Relaxed structures: Ti2Ir

One point defect at a time was put into Ti2Ir: Ti vacancy; Ir-on-Ti antisite; Ir vacancy. The perfect cell has 27 atoms. Its lattice was held, and the atoms relaxed.

A neutral Ti vacancy in Ti2Ir (I4/mmm), 27-atom cell, relaxed in r2SCAN (VASP):
{"group": "I4mm", "cell": {"a": 9.197, "c": 9.763}, "sites": [["Ir", "2a", 0, 0, 0.3377], ["Ir", "8c", 0.168, 0.168, 0.8319], ["Ir", "8d", 0, 0.3323, 0.3328], ["Ti", "2a", 0, 0, 0.6813], ["Ti", "8c", 0.166, 0.166, 0.1723], ["Ti", "8c", 0.1675, 0.1675, 0.4968], ["Ti", "8d", 0, 0.3329, 0.6709], ["Ti", "8d", 0, 0.3334, 0.9917]]}

A neutral Ti vacancy in Ti2Ir (I4/mmm), 27-atom cell, relaxed in PBEsol (VASP):
{"group": "I4mm", "cell": {"a": 9.134, "c": 9.628}, "sites": [["Ir", "2a", 0, 0, 0.3392], ["Ir", "8c", 0.168, 0.168, 0.8318], ["Ir", "8d", 0, 0.3324, 0.3328], ["Ti", "2a", 0, 0, 0.6805], ["Ti", "8c", 0.165, 0.165, 0.1708], ["Ti", "8c", 0.1676, 0.1676, 0.4975], ["Ti", "8d", 0, 0.333, 0.6704], ["Ti", "8d", 0, 0.3331, 0.9926]]}

A neutral Ir-on-Ti antisite in Ti2Ir (I4/mmm), 27-atom cell, relaxed in r2SCAN (VASP):
{"group": "I4mm", "cell": {"a": 9.197, "c": 9.763}, "sites": [["Ir", "2a", 0, 0, 0.0322], ["Ir", "2a", 0, 0, 0.3352], ["Ir", "8c", 0.1671, 0.1671, 0.8312], ["Ir", "8d", 0, 0.3325, 0.3315], ["Ti", "2a", 0, 0, 0.6743], ["Ti", "8c", 0.1662, 0.1662, 0.4955], ["Ti", "8c", 0.1697, 0.1697, 0.1713], ["Ti", "8d", 0, 0.3335, 0.6683], ["Ti", "8d", 0, 0.3337, 0.9918]]}

A neutral Ir-on-Ti antisite in Ti2Ir (I4/mmm), 27-atom cell, relaxed in PBEsol (VASP):
{"group": "I4mm", "cell": {"a": 9.134, "c": 9.628}, "sites": [["Ir", "2a", 0, 0, 0.0302], ["Ir", "2a", 0, 0, 0.3354], ["Ir", "8c", 0.1672, 0.1672, 0.8312], ["Ir", "8d", 0, 0.3326, 0.3318], ["Ti", "2a", 0, 0, 0.6736], ["Ti", "8c", 0.1664, 0.1664, 0.4962], ["Ti", "8c", 0.1694, 0.1694, 0.1703], ["Ti", "8d", 0, 0.3335, 0.9928], ["Ti", "8d", 0, 0.3336, 0.668]]}

A neutral Ir vacancy in Ti2Ir (I4/mmm), 27-atom cell, relaxed in r2SCAN (VASP):
{"group": "I4/mmm", "cell": {"a": 9.197, "c": 9.763}, "sites": [["Ir", "8h", 0.1678, 0.1678, 0.5], ["Ir", "8i", 0, 0.3347, 0], ["Ti", "4e", 0, 0, 0.3452], ["Ti", "16m", 0.1623, 0.1623, 0.1578], ["Ti", "16n", 0, 0.3318, 0.3368]]}

A neutral Ir vacancy in Ti2Ir (I4/mmm), 27-atom cell, relaxed in PBEsol (VASP):
{"group": "I4/mmm", "cell": {"a": 9.134, "c": 9.628}, "sites": [["Ir", "8h", 0.1683, 0.1683, 0.5], ["Ir", "8i", 0, 0.336, 0], ["Ti", "4e", 0, 0, 0.3452], ["Ti", "16m", 0.1617, 0.1617, 0.158], ["Ti", "16n", 0, 0.3314, 0.336]]}
